Relaxed structures from a DFT study of SiH3(NMe2) adsorbed on β-Si3N4(0001) with 6.0 NH2 and 6.0 NH per nm²

They can include metastable forms and reference structures, such as a clean host or a free molecule. Learned potentials proposed many of the starting structures, and made any amorphous part.

A slab (C2H54N70Si46), relaxed in r2SCAN+rVV10 with the first 60 atoms held:
172
Lattice="13.1581 0 0 -6.5791 11.3953 0 0 0 30" pbc="T T F"
H 10.907 0.976 5
H 6.859 1.361 5
H 1.971 1.461 5
H 4.328 4.775 5
H 0.28 5.159 5
H 8.55 5.26 5
H -2.251 8.573 5
H 6.859 8.957 5
H 1.971 9.058 5
H 4.546 1.866 5.36
H -0.657 2.727 5.36
H 9.268 3.005 5.359
H -2.033 5.664 5.36
H 5.922 6.525 5.36
H 2.689 6.803 5.359
H 4.546 9.463 5.36
H -0.657 10.323 5.36
H -3.89 10.602 5.359
N 8.772 0 6.197
Si 10.487 0.212 6.197
Si 7.731 1.379 6.197
Si 1.52 2.207 6.197
N -0.203 2.392 6.197
N 4.609 2.426 6.197
N 8.752 2.779 6.197
N 2.193 3.798 6.197
Si 3.908 4.011 6.197
Si 1.152 5.177 6.197
Si 8.099 6.006 6.197
N -1.97 6.225 6.197
N 6.376 6.191 6.197
N 2.173 6.577 6.197
N -4.386 7.597 6.197
Si -2.672 7.809 6.197
Si 7.731 8.975 6.197
Si 1.52 9.804 6.197
N -0.203 9.989 6.197
N 4.609 10.023 6.197
N -4.406 10.375 6.197
N 4.386 0 7.649
N 10.985 1.02 7.649
N 1.97 1.372 7.649
N 6.782 1.406 7.649
Si 5.059 1.591 7.649
Si -1.152 2.42 7.649
Si 9.251 3.586 7.649
N -2.193 3.799 7.649
N 4.406 4.818 7.649
N 0.203 5.205 7.649
N 8.549 5.171 7.649
Si -1.52 5.389 7.649
Si 5.427 6.218 7.649
Si 2.672 7.384 7.649
N 4.386 7.597 7.649
N -2.173 8.617 7.649
N 1.97 8.969 7.649
N 6.782 9.003 7.649
Si 5.059 9.188 7.649
Si -1.152 10.017 7.649
Si -3.908 11.183 7.649
N 8.773 0 9.132
Si 10.493 0.2 9.102
Si 7.738 1.39 9.102
Si 1.506 2.208 9.102
N -0.219 2.392 9.095
N 4.617 2.413 9.095
N 8.76 2.792 9.094
N 2.193 3.799 9.132
Si 3.914 3.999 9.102
Si 1.159 5.189 9.102
Si 8.085 6.007 9.101
N -1.961 6.211 9.095
N 6.36 6.191 9.094
N 2.181 6.59 9.095
N -4.386 7.597 9.13
Si -2.665 7.797 9.102
Si 7.738 8.987 9.102
Si 1.506 9.804 9.102
N -0.219 9.988 9.095
N 4.618 10.01 9.096
N -4.399 10.389 9.095
N 10.991 1.003 10.557
N 1.952 1.377 10.557
N 6.794 1.416 10.556
Si 5.075 1.585 10.556
Si -1.163 2.41 10.557
Si 9.245 3.603 10.555
N 4.412 4.801 10.557
N 0.216 5.218 10.557
N 8.53 5.175 10.553
Si -1.504 5.387 10.557
Si 5.417 6.207 10.556
Si 2.669 7.4 10.556
N 4.387 7.597 10.649
N -2.168 8.598 10.556
N 1.952 8.972 10.556
N 6.796 9.015 10.557
Si 5.077 9.184 10.557
Si -1.164 10.004 10.557
Si -3.913 11.198 10.557
N -2.193 3.8 10.651
N -2.194 11.394 10.65
N -0.157 2.422 11.939
N 4.564 2.451 11.939
N 8.755 2.718 11.932
N 6.423 6.218 11.937
N -2.014 6.252 11.942
N 2.178 6.522 11.938
N -0.157 10.014 11.938
N 4.565 10.05 11.94
N -4.408 10.322 11.939
Si 10.476 0.227 12.019
Si 7.724 1.359 12.017
Si 1.538 2.209 12.02
Si 3.9 4.025 12.02
Si 1.148 5.16 12.017
Si 8.117 6.006 12.02
Si -2.682 7.825 12.02
Si 7.723 8.957 12.021
Si 1.538 9.803 12.02
N 2.195 3.798 12.185
N -4.385 7.596 12.184
N 2.194 11.392 12.186
H 4.147 1.819 12.621
H 9.507 2.681 12.618
H -0.496 3.098 12.622
H -2.449 5.618 12.612
H 2.936 6.476 12.618
H 6.083 6.893 12.621
H 4.152 9.417 12.623
H -3.65 10.278 12.618
H -0.499 10.688 12.622
N 10.917 1.129 13.431
N 6.725 1.294 13.428
N 2.097 1.377 13.429
N 4.341 4.926 13.428
N 0.143 5.099 13.427
N 8.676 5.158 13.408
N -2.249 8.733 13.423
N 6.725 8.883 13.43
N 2.098 8.971 13.428
H 8.352 4.21 13.531
H -0.521 5.853 13.535
H 1.785 0.425 13.562
H 11.9 1.327 13.556
H 6.059 2.041 13.562
H 5.321 5.133 13.56
H 1.789 8.018 13.558
H -1.276 8.941 13.587
H 6.063 9.63 13.581
H 10.501 0.78 14.283
H 7.221 1.079 14.282
H 2.032 1.912 14.283
H 3.913 4.6 14.283
H 0.649 4.925 14.285
H 8.709 5.671 14.283
H -2.738 8.481 14.269
H 7.213 8.637 14.28
H 2.031 9.504 14.283
H -2.163 5.004 15.202
H -1.888 6.687 15.668
H 9.015 3.854 15.918
C -2.285 5.73 16.013
H -3.752 8.442 16.202
N 9.462 5.855 16.346
C 8.863 4.585 16.72
H 7.353 7.281 16.832
H 7.788 4.702 16.872
H -1.681 5.392 16.869
Si 8.829 7.319 16.984
H 9.299 4.169 17.639
H -4.028 7.578 18.424

A slab (C2H54N70Si46), relaxed in r2SCAN+rVV10 with the first 60 atoms held:
172
Lattice="13.1581 0 0 -6.5791 11.3953 0 0 0 30" pbc="T T F"
H 10.907 0.976 5
H 6.859 1.361 5
H 1.971 1.461 5
H 4.328 4.775 5
H 0.28 5.159 5
H 8.55 5.26 5
H -2.251 8.573 5
H 6.859 8.957 5
H 1.971 9.058 5
H 4.546 1.866 5.36
H -0.657 2.727 5.36
H 9.268 3.005 5.359
H -2.033 5.664 5.36
H 5.922 6.525 5.36
H 2.689 6.803 5.359
H 4.546 9.463 5.36
H -0.657 10.323 5.36
H -3.89 10.602 5.359
N 8.772 0 6.197
Si 10.487 0.212 6.197
Si 7.731 1.379 6.197
Si 1.52 2.207 6.197
N -0.203 2.392 6.197
N 4.609 2.426 6.197
N 8.752 2.779 6.197
N 2.193 3.798 6.197
Si 3.908 4.011 6.197
Si 1.152 5.177 6.197
Si 8.099 6.006 6.197
N -1.97 6.225 6.197
N 6.376 6.191 6.197
N 2.173 6.577 6.197
N -4.386 7.597 6.197
Si -2.672 7.809 6.197
Si 7.731 8.975 6.197
Si 1.52 9.804 6.197
N -0.203 9.989 6.197
N 4.609 10.023 6.197
N -4.406 10.375 6.197
N 4.386 0 7.649
N 10.985 1.02 7.649
N 1.97 1.372 7.649
N 6.782 1.406 7.649
Si 5.059 1.591 7.649
Si -1.152 2.42 7.649
Si 9.251 3.586 7.649
N -2.193 3.799 7.649
N 4.406 4.818 7.649
N 0.203 5.205 7.649
N 8.549 5.171 7.649
Si -1.52 5.389 7.649
Si 5.427 6.218 7.649
Si 2.672 7.384 7.649
N 4.386 7.597 7.649
N -2.173 8.617 7.649
N 1.97 8.969 7.649
N 6.782 9.003 7.649
Si 5.059 9.188 7.649
Si -1.152 10.017 7.649
Si -3.908 11.183 7.649
N 8.771 0 9.131
Si 10.492 0.199 9.102
Si 7.737 1.391 9.102
Si 1.506 2.207 9.103
N -0.218 2.39 9.093
N 4.617 2.412 9.097
N 8.759 2.792 9.092
N 2.193 3.798 9.131
Si 3.914 3.998 9.103
Si 1.16 5.189 9.102
Si 8.084 6.007 9.101
N -1.962 6.213 9.092
N 6.359 6.19 9.095
N 2.181 6.591 9.095
N -4.386 7.598 9.131
Si -2.665 7.797 9.101
Si 7.738 8.988 9.103
Si 1.505 9.804 9.103
N -0.22 9.988 9.097
N 4.617 10.009 9.095
N -4.398 10.39 9.097
Si 9.248 3.605 10.55
N 10.991 1.001 10.555
N 1.95 1.376 10.56
N 6.797 1.423 10.559
Si 5.077 1.587 10.559
Si -1.167 2.409 10.55
N -2.193 3.799 10.636
N 4.409 4.8 10.558
N 0.216 5.221 10.556
N 8.528 5.175 10.555
Si -1.503 5.383 10.55
Si 5.414 6.206 10.557
Si 2.666 7.401 10.558
N 4.385 7.598 10.649
N -2.167 8.596 10.559
N 1.949 8.973 10.559
N 6.796 9.018 10.558
Si 5.076 9.184 10.557
Si -1.164 10.003 10.559
Si -3.911 11.198 10.559
N 4.387 -0.001 10.653
N -0.166 2.431 11.931
N 4.554 2.451 11.937
N 8.766 2.727 11.93
N -2.023 6.239 11.932
N 6.419 6.218 11.939
N 2.175 6.524 11.94
N -0.158 10.022 11.944
N 4.563 10.05 11.939
N -4.403 10.322 11.943
Si 10.478 0.228 12.02
Si 7.734 1.371 12.02
Si 1.526 2.214 12.017
Si 3.893 4.025 12.023
Si 1.142 5.163 12.02
Si 8.113 6.005 12.019
Si -2.684 7.812 12.016
Si 7.724 8.959 12.022
Si 1.538 9.809 12.022
N 8.774 0.002 12.185
N 2.188 3.799 12.184
N 8.77 7.594 12.183
H 4.171 1.82 12.638
H 9.519 2.689 12.616
H -0.507 3.108 12.613
H -2.439 5.606 12.614
H 2.93 6.477 12.623
H 6.08 6.895 12.622
H 4.146 9.417 12.621
H -3.653 10.286 12.632
H -0.499 10.705 12.619
N 10.919 1.13 13.427
N 6.743 1.34 13.428
N 4.335 4.925 13.431
N 0.14 5.095 13.428
N 8.673 5.172 13.427
N -2.225 8.691 13.427
N 6.724 8.892 13.43
N 2.1 8.977 13.428
H 1.674 0.429 13.54
N 2.024 1.376 13.454
H -1.242 8.89 13.54
H 11.897 1.337 13.564
H 6.098 2.107 13.554
H 8.359 4.221 13.561
H 5.317 5.13 13.553
H -0.53 5.84 13.556
H 1.794 8.025 13.568
H 6.054 9.636 13.561
H -2.192 11.293 14.226
H 10.48 0.817 14.281
H 7.196 1.1 14.299
H 1.809 1.907 14.289
H 3.929 4.567 14.284
H 0.641 4.897 14.283
H 8.605 5.707 14.282
H -2.645 8.371 14.288
H 7.221 8.686 14.286
H 2.056 9.514 14.283
H -0.291 10.068 15.232
H 4.29 2.148 15.276
Si 4.29 0.673 15.471
H 3.004 0.338 16.166
C -0.224 10.405 16.267
N 5.68 0.281 16.421
H 0.839 10.508 16.522
H -0.636 9.614 16.914
C 5.819 0.848 17.746
H 5.339 1.827 17.791
H 6.877 0.984 17.998
H 5.37 0.216 18.529

A slab (C2H54N70Si46), relaxed in r2SCAN+rVV10 with the first 60 atoms held:
172
Lattice="13.1581 0 0 -6.5791 11.3953 0 0 0 30" pbc="T T F"
H 10.907 0.976 5
H 6.859 1.361 5
H 1.971 1.461 5
H 4.328 4.775 5
H 0.28 5.159 5
H 8.55 5.26 5
H -2.251 8.573 5
H 6.859 8.957 5
H 1.971 9.058 5
H 4.546 1.866 5.36
H -0.657 2.727 5.36
H 9.268 3.005 5.359
H -2.033 5.664 5.36
H 5.922 6.525 5.36
H 2.689 6.803 5.359
H 4.546 9.463 5.36
H -0.657 10.323 5.36
H -3.89 10.602 5.359
N 8.772 0 6.197
Si 10.487 0.212 6.197
Si 7.731 1.379 6.197
Si 1.52 2.207 6.197
N -0.203 2.392 6.197
N 4.609 2.426 6.197
N 8.752 2.779 6.197
N 2.193 3.798 6.197
Si 3.908 4.011 6.197
Si 1.152 5.177 6.197
Si 8.099 6.006 6.197
N -1.97 6.225 6.197
N 6.376 6.191 6.197
N 2.173 6.577 6.197
N -4.386 7.597 6.197
Si -2.672 7.809 6.197
Si 7.731 8.975 6.197
Si 1.52 9.804 6.197
N -0.203 9.989 6.197
N 4.609 10.023 6.197
N -4.406 10.375 6.197
N 4.386 0 7.649
N 10.985 1.02 7.649
N 1.97 1.372 7.649
N 6.782 1.406 7.649
Si 5.059 1.591 7.649
Si -1.152 2.42 7.649
Si 9.251 3.586 7.649
N -2.193 3.799 7.649
N 4.406 4.818 7.649
N 0.203 5.205 7.649
N 8.549 5.171 7.649
Si -1.52 5.389 7.649
Si 5.427 6.218 7.649
Si 2.672 7.384 7.649
N 4.386 7.597 7.649
N -2.173 8.617 7.649
N 1.97 8.969 7.649
N 6.782 9.003 7.649
Si 5.059 9.188 7.649
Si -1.152 10.017 7.649
Si -3.908 11.183 7.649
N 8.772 0 9.132
Si 10.493 0.2 9.102
Si 7.738 1.39 9.102
Si 1.506 2.208 9.102
N -0.219 2.392 9.095
N 4.617 2.413 9.095
N 8.76 2.792 9.095
N 2.193 3.799 9.132
Si 3.914 3.999 9.102
Si 1.158 5.189 9.102
Si 8.085 6.007 9.101
N -1.962 6.211 9.095
N 6.36 6.19 9.095
N 2.18 6.591 9.095
N -4.386 7.597 9.131
Si -2.665 7.797 9.102
Si 7.738 8.987 9.102
Si 1.506 9.805 9.102
N -0.219 9.989 9.094
N 4.617 10.01 9.095
N -4.399 10.389 9.095
N 4.386 0 10.648
N 10.991 1.003 10.557
N 1.953 1.376 10.557
N 6.795 1.421 10.557
Si 5.075 1.586 10.556
Si -1.163 2.409 10.557
Si 9.247 3.601 10.556
N -2.193 3.798 10.649
N 4.412 4.801 10.557
N 0.215 5.219 10.557
N 8.531 5.174 10.555
Si -1.506 5.386 10.558
Si 5.416 6.207 10.556
Si 2.667 7.4 10.557
N 4.386 7.597 10.649
N -2.167 8.598 10.556
N 1.952 8.973 10.557
N 6.794 9.017 10.556
Si 5.075 9.184 10.556
Si -1.164 10.005 10.556
Si -3.912 11.197 10.557
N -0.156 2.42 11.938
N 4.563 2.451 11.939
N 8.755 2.724 11.938
N -2.023 6.25 11.94
N 6.42 6.219 11.938
N 2.176 6.522 11.939
N -0.155 10.024 11.935
N 4.562 10.049 11.938
N -4.405 10.322 11.939
Si 10.478 0.227 12.02
Si 7.725 1.363 12.019
Si 1.538 2.208 12.02
Si 3.899 4.024 12.02
Si 1.147 5.159 12.017
Si 8.116 6.008 12.016
Si -2.683 7.828 12.022
Si 7.723 8.96 12.02
Si 1.538 9.807 12.019
N 8.774 0.001 12.186
N 2.195 3.797 12.184
N 8.77 7.597 12.181
H 4.143 1.818 12.62
H 9.512 2.68 12.62
H -0.495 3.098 12.621
H -2.451 5.619 12.618
H 2.935 6.475 12.619
H 6.085 6.901 12.618
H 4.149 9.416 12.622
H -3.645 10.267 12.618
H -0.494 10.704 12.615
N 10.92 1.128 13.428
N 6.724 1.295 13.429
N 2.099 1.376 13.428
N 4.338 4.927 13.428
N 0.137 5.092 13.42
N 8.671 5.173 13.427
N -2.242 8.736 13.418
N 6.722 8.888 13.428
N 2.094 8.973 13.428
H 8.348 4.223 13.543
H -0.548 5.828 13.515
H -1.264 8.964 13.518
H 1.794 0.422 13.557
H 11.901 1.331 13.558
H 6.055 2.04 13.557
H 5.318 5.138 13.557
H 1.785 8.02 13.558
H 6.06 9.639 13.565
H 10.494 0.798 14.283
H 7.225 1.096 14.283
H 2.026 1.909 14.283
H 3.913 4.598 14.283
H 0.63 4.921 14.286
H 8.535 5.71 14.274
H -2.649 8.412 14.29
H 7.223 8.677 14.28
H 2.033 9.507 14.283
H -1.237 6.671 15.472
H -2.714 5.743 15.732
H 8.008 6.723 16.076
H -1.115 8.984 16.096
C -2.061 6.498 16.172
N -2.782 7.745 16.381
H -4.983 9.084 16.669
C -1.915 8.823 16.828
Si -4.423 7.727 16.893
H -2.479 9.754 16.913
H -1.634 6.096 17.102
H -1.445 8.611 17.799
H 8.519 7.377 18.329

A slab (C2H54N70Si46), relaxed in r2SCAN+rVV10 with the first 60 atoms held:
172
Lattice="13.1581 0 0 -6.5791 11.3953 0 0 0 30" pbc="T T F"
H 10.907 0.976 5
H 6.859 1.361 5
H 1.971 1.461 5
H 4.328 4.775 5
H 0.28 5.159 5
H 8.55 5.26 5
H -2.251 8.573 5
H 6.859 8.957 5
H 1.971 9.058 5
H 4.546 1.866 5.36
H -0.657 2.727 5.36
H 9.268 3.005 5.359
H -2.033 5.664 5.36
H 5.922 6.525 5.36
H 2.689 6.803 5.359
H 4.546 9.463 5.36
H -0.657 10.323 5.36
H -3.89 10.602 5.359
N 8.772 0 6.197
Si 10.487 0.212 6.197
Si 7.731 1.379 6.197
Si 1.52 2.207 6.197
N -0.203 2.392 6.197
N 4.609 2.426 6.197
N 8.752 2.779 6.197
N 2.193 3.798 6.197
Si 3.908 4.011 6.197
Si 1.152 5.177 6.197
Si 8.099 6.006 6.197
N -1.97 6.225 6.197
N 6.376 6.191 6.197
N 2.173 6.577 6.197
N -4.386 7.597 6.197
Si -2.672 7.809 6.197
Si 7.731 8.975 6.197
Si 1.52 9.804 6.197
N -0.203 9.989 6.197
N 4.609 10.023 6.197
N -4.406 10.375 6.197
N 4.386 0 7.649
N 10.985 1.02 7.649
N 1.97 1.372 7.649
N 6.782 1.406 7.649
Si 5.059 1.591 7.649
Si -1.152 2.42 7.649
Si 9.251 3.586 7.649
N -2.193 3.799 7.649
N 4.406 4.818 7.649
N 0.203 5.205 7.649
N 8.549 5.171 7.649
Si -1.52 5.389 7.649
Si 5.427 6.218 7.649
Si 2.672 7.384 7.649
N 4.386 7.597 7.649
N -2.173 8.617 7.649
N 1.97 8.969 7.649
N 6.782 9.003 7.649
Si 5.059 9.188 7.649
Si -1.152 10.017 7.649
Si -3.908 11.183 7.649
N 8.772 0 9.132
Si 10.493 0.201 9.102
Si 7.738 1.39 9.102
Si 1.506 2.208 9.101
N -0.219 2.392 9.095
N 4.617 2.413 9.095
N 8.76 2.792 9.095
N 2.193 3.799 9.129
Si 3.914 3.999 9.101
Si 1.159 5.189 9.102
Si 8.085 6.007 9.102
N -1.962 6.212 9.095
N 6.361 6.191 9.094
N 2.181 6.591 9.096
N -4.386 7.597 9.132
Si -2.665 7.797 9.102
Si 7.738 8.987 9.102
Si 1.506 9.804 9.103
N -0.219 9.989 9.095
N 4.617 10.01 9.095
N -4.398 10.388 9.095
N 4.386 0 10.649
N 10.99 1.003 10.557
N 1.952 1.376 10.553
N 6.794 1.42 10.557
Si 5.074 1.587 10.556
Si -1.163 2.408 10.557
Si 9.248 3.603 10.556
N -2.192 3.799 10.649
N 4.412 4.802 10.553
N 0.217 5.218 10.557
N 8.531 5.175 10.557
Si -1.503 5.386 10.557
Si 5.416 6.208 10.555
Si 2.667 7.399 10.559
N 4.386 7.598 10.649
N -2.168 8.6 10.557
N 1.951 8.973 10.558
N 6.795 9.017 10.557
Si 5.075 9.184 10.557
Si -1.163 10.005 10.557
Si -3.913 11.199 10.556
N -0.158 2.417 11.939
N 4.56 2.45 11.938
N 8.757 2.724 11.938
N 6.422 6.223 11.937
N -2.016 6.252 11.94
N 2.176 6.522 11.941
N -0.157 10.019 11.939
N 4.563 10.049 11.939
N -4.407 10.324 11.939
Si 10.478 0.227 12.02
Si 7.727 1.362 12.016
Si 1.537 2.208 12.016
Si 3.897 4.027 12.016
Si 1.146 5.16 12.021
Si 8.116 6.009 12.02
Si -2.681 7.824 12.02
Si 7.723 8.961 12.02
Si 1.537 9.805 12.021
N 8.773 0 12.186
N 2.193 3.796 12.176
N -4.386 7.598 12.186
H 4.129 1.819 12.614
H 9.517 2.675 12.617
H -0.494 3.096 12.621
H -2.428 5.618 12.624
H 2.93 6.473 12.626
H 6.082 6.902 12.618
H 4.144 9.416 12.62
H -3.654 10.287 12.625
H -0.5 10.691 12.624
N 10.916 1.129 13.429
N 6.721 1.31 13.426
N 2.104 1.383 13.424
N 4.339 4.922 13.426
N 0.147 5.084 13.43
N 8.673 5.174 13.428
N -2.239 8.725 13.43
N 6.723 8.891 13.429
N 2.098 8.974 13.429
H 6.054 2.065 13.517
H 5.322 5.137 13.521
H 1.772 0.444 13.586
H 11.895 1.339 13.561
H 8.368 4.219 13.553
H -0.514 5.834 13.574
H 1.795 8.02 13.562
H -1.257 8.92 13.561
H 6.055 9.637 13.562
H 10.489 0.801 14.283
H 7.229 1.156 14.287
H 2.071 1.946 14.264
H 3.984 4.485 14.269
H 0.647 4.862 14.28
H 8.602 5.703 14.286
H -2.664 8.387 14.283
H 7.219 8.679 14.283
H 2.036 9.508 14.285
H 4.766 1.308 15.373
H 5.986 3.495 15.601
H 3.199 1.147 16.16
C 4.176 1.627 16.238
H 1.443 3.068 16.241
N 4.035 3.075 16.257
C 5.307 3.758 16.421
H 5.166 4.841 16.399
H 2.586 5.215 16.452
Si 2.59 3.787 16.856
H 4.667 1.252 17.148
H 5.803 3.493 17.367
H 2.407 3.73 18.338
